Relaxed structures: P63/mmc MoS2(0001) on P-3m1 La2O2S(0001)

7 cells of MoS2(0001) on 4 of La2O2S(0001), with [1-540] along [11-20]; the film is strained by −3.8% and −3.8% in the plane and +2.3% along its normal. The learned potential PET-MAD placed the film on the substrate, for up to three pairs of terminations. DFT then relaxed up to 6 Å on each side of the interface, with the rest of the substrate held and the rest of the film rigid, and the same atoms of each slab alone.

The interface (24 La, 28 Mo, 24 O and 68 S atoms), relaxed in r2SCAN+rVV10:
144
Lattice="8.0848 0 0 -4.0424 7.0017 0 0 0 57.6" pbc="T T F"
O -0.005 2.33 6.963
O 4.037 2.33 6.963
O -2.026 5.831 6.963
O 2.016 5.831 6.963
La 2.015 1.164 7.531
La 6.057 1.164 7.531
La -0.006 4.665 7.531
La 4.036 4.665 7.531
S 4.037 0.001 9.498
S 8.08 0.001 9.498
S 2.016 3.501 9.498
S 6.059 3.501 9.498
La -0.007 2.331 11.455
La 4.035 2.331 11.455
La -2.028 5.832 11.455
La 2.014 5.832 11.455
O 2.021 1.167 12.088
O 6.064 1.167 12.088
O 0 4.668 12.088
O 4.042 4.668 12.088
O 0 2.334 13.868
O 4.042 2.334 13.868
O -2.021 5.835 13.868
O 2.021 5.835 13.868
La 2.021 1.167 14.502
La 6.064 1.167 14.502
La 0 4.668 14.502
La 4.042 4.668 14.502
S 0 0 16.443
S 4.042 0 16.443
S -2.021 3.501 16.443
S 2.021 3.501 16.443
La 0 2.334 18.385
La 4.042 2.334 18.385
La -2.021 5.835 18.385
La 2.021 5.835 18.385
O 2.021 1.167 19.019
O 6.064 1.167 19.019
O 0 4.668 19.019
O 4.042 4.668 19.019
O 0 2.334 20.799
O 4.042 2.334 20.799
O -2.021 5.835 20.799
O 2.021 5.835 20.799
La 2.021 1.166 21.433
La 6.063 1.167 21.436
La -0.002 4.669 21.434
La 4.043 4.669 21.434
S -2.019 3.507 23.374
S 2.02 3.5 23.372
S -4.037 6.999 23.375
S -0.006 6.999 23.372
La 0.007 2.335 25.308
La 4.041 2.338 25.308
La -2.021 5.835 25.33
La 2.019 5.829 25.308
O 6.057 1.173 25.829
O 2.02 1.162 25.859
O 0.01 4.668 25.859
O 4.039 4.668 25.858
S 3.376 0.126 28.709
S 6.259 1.13 28.746
S 1.042 2.135 28.713
S 3.947 3.118 28.708
S -1.266 4.12 28.715
S 1.639 5.137 28.707
S 4.521 6.144 28.712
Mo -0.1 0.8 30.327
Mo 2.783 1.794 30.303
Mo 5.673 2.792 30.326
Mo 0.474 3.802 30.306
Mo 3.369 4.797 30.3
Mo -1.832 5.797 30.308
Mo 1.059 6.798 30.32
S 3.362 0.13 31.905
S 6.253 1.128 31.926
S 1.058 2.138 31.907
S 3.934 3.129 31.904
S -1.253 4.134 31.909
S 1.639 5.127 31.903
S 4.523 6.124 31.907
S -0.101 0.8 35.034
S 2.787 1.801 35.034
S 5.674 2.801 35.034
S 0.477 3.801 35.034
S 3.364 4.801 35.034
S -1.833 5.802 35.034
S 1.054 6.802 35.034
Mo 3.364 0.133 36.626
Mo 6.251 1.133 36.626
Mo 1.054 2.134 36.626
Mo 3.941 3.134 36.626
Mo -1.256 4.134 36.626
Mo 1.631 5.134 36.626
Mo 4.519 6.135 36.626
S -0.101 0.801 38.219
S 2.787 1.801 38.219
S 5.674 2.802 38.219
S 0.477 3.802 38.219
S 3.364 4.802 38.219
S -1.833 5.802 38.219
S 1.054 6.803 38.219
S 3.364 0.133 41.381
S 6.252 1.133 41.381
S 1.054 2.133 41.381
S 3.942 3.134 41.381
S -1.256 4.134 41.381
S 1.632 5.134 41.381
S 4.519 6.134 41.381
Mo -0.1 0.799 42.973
Mo 2.788 1.8 42.973
Mo 5.675 2.8 42.973
Mo 0.478 3.8 42.973
Mo 3.365 4.8 42.973
Mo -1.832 5.801 42.973
Mo 1.055 6.801 42.973
S 3.365 0.133 44.565
S 6.252 1.133 44.565
S 1.055 2.133 44.565
S 3.943 3.133 44.565
S -1.255 4.134 44.565
S 1.633 5.134 44.565
S 4.52 6.134 44.565
S -0.109 0.796 47.602
S 2.778 1.796 47.602
S 5.666 2.796 47.602
S 0.468 3.796 47.602
S 3.356 4.796 47.602
S -1.842 5.797 47.602
S 1.046 6.797 47.602
Mo 3.355 0.127 49.195
Mo 6.243 1.127 49.195
Mo 1.045 2.127 49.195
Mo 3.933 3.127 49.195
Mo -1.265 4.128 49.195
Mo 1.623 5.128 49.195
Mo 4.51 6.128 49.195
S -0.108 0.796 50.79
S 2.779 1.796 50.79
S 5.667 2.796 50.79
S 0.469 3.796 50.79
S 3.357 4.796 50.79
S -1.841 5.797 50.79
S 1.047 6.797 50.79

The strained slab of P63/mmc MoS2(0001) alone (28 Mo and 56 S atoms), relaxed in r2SCAN+rVV10:
84
Lattice="8.0848 0 0 -4.0424 7.0017 0 0 0 35.84" pbc="T T F"
S 3.383 0.122 6.929
S 6.27 1.122 6.93
S 1.073 2.122 6.929
S 3.961 3.122 6.929
S -1.237 4.122 6.929
S 1.65 5.122 6.929
S 4.537 6.123 6.929
Mo -0.083 0.787 8.524
Mo 2.804 1.788 8.523
Mo 5.692 2.788 8.524
Mo 0.494 3.788 8.523
Mo 3.382 4.788 8.523
Mo -1.815 5.789 8.524
Mo 1.072 6.789 8.524
S 3.381 0.123 10.116
S 6.269 1.123 10.116
S 1.072 2.123 10.116
S 3.959 3.123 10.116
S -1.238 4.123 10.116
S 1.649 5.123 10.116
S 4.536 6.123 10.116
S -0.083 0.78 13.155
S 2.804 1.781 13.155
S 5.691 2.781 13.155
S 0.494 3.781 13.155
S 3.382 4.781 13.155
S -1.816 5.782 13.155
S 1.071 6.782 13.155
Mo 3.381 0.113 14.747
Mo 6.269 1.113 14.747
Mo 1.071 2.114 14.747
Mo 3.959 3.114 14.747
Mo -1.239 4.114 14.747
Mo 1.649 5.114 14.747
Mo 4.536 6.115 14.747
S -0.083 0.781 16.34
S 2.804 1.781 16.34
S 5.692 2.782 16.34
S 0.494 3.782 16.34
S 3.382 4.782 16.34
S -1.816 5.782 16.34
S 1.072 6.783 16.34
S 3.382 0.113 19.502
S 6.269 1.113 19.502
S 1.072 2.114 19.502
S 3.959 3.114 19.502
S -1.238 4.114 19.502
S 1.649 5.114 19.502
S 4.537 6.114 19.502
Mo -0.083 0.779 21.094
Mo 2.805 1.78 21.094
Mo 5.692 2.78 21.094
Mo 0.495 3.78 21.094
Mo 3.382 4.78 21.094
Mo -1.815 5.781 21.094
Mo 1.072 6.781 21.094
S 3.382 0.113 22.686
S 6.27 1.113 22.686
S 1.072 2.113 22.686
S 3.96 3.113 22.686
S -1.237 4.114 22.686
S 1.65 5.114 22.686
S 4.537 6.114 22.686
S -0.092 0.776 25.723
S 2.796 1.776 25.723
S 5.683 2.776 25.723
S 0.486 3.776 25.723
S 3.373 4.777 25.723
S -1.824 5.777 25.723
S 1.063 6.777 25.723
Mo 3.373 0.107 27.316
Mo 6.26 1.107 27.316
Mo 1.063 2.107 27.316
Mo 3.95 3.108 27.316
Mo -1.247 4.108 27.316
Mo 1.64 5.108 27.316
Mo 4.527 6.108 27.316
S -0.091 0.776 28.911
S 2.796 1.776 28.911
S 5.684 2.776 28.911
S 0.487 3.776 28.911
S 3.374 4.777 28.911
S -1.823 5.777 28.911
S 1.064 6.777 28.911
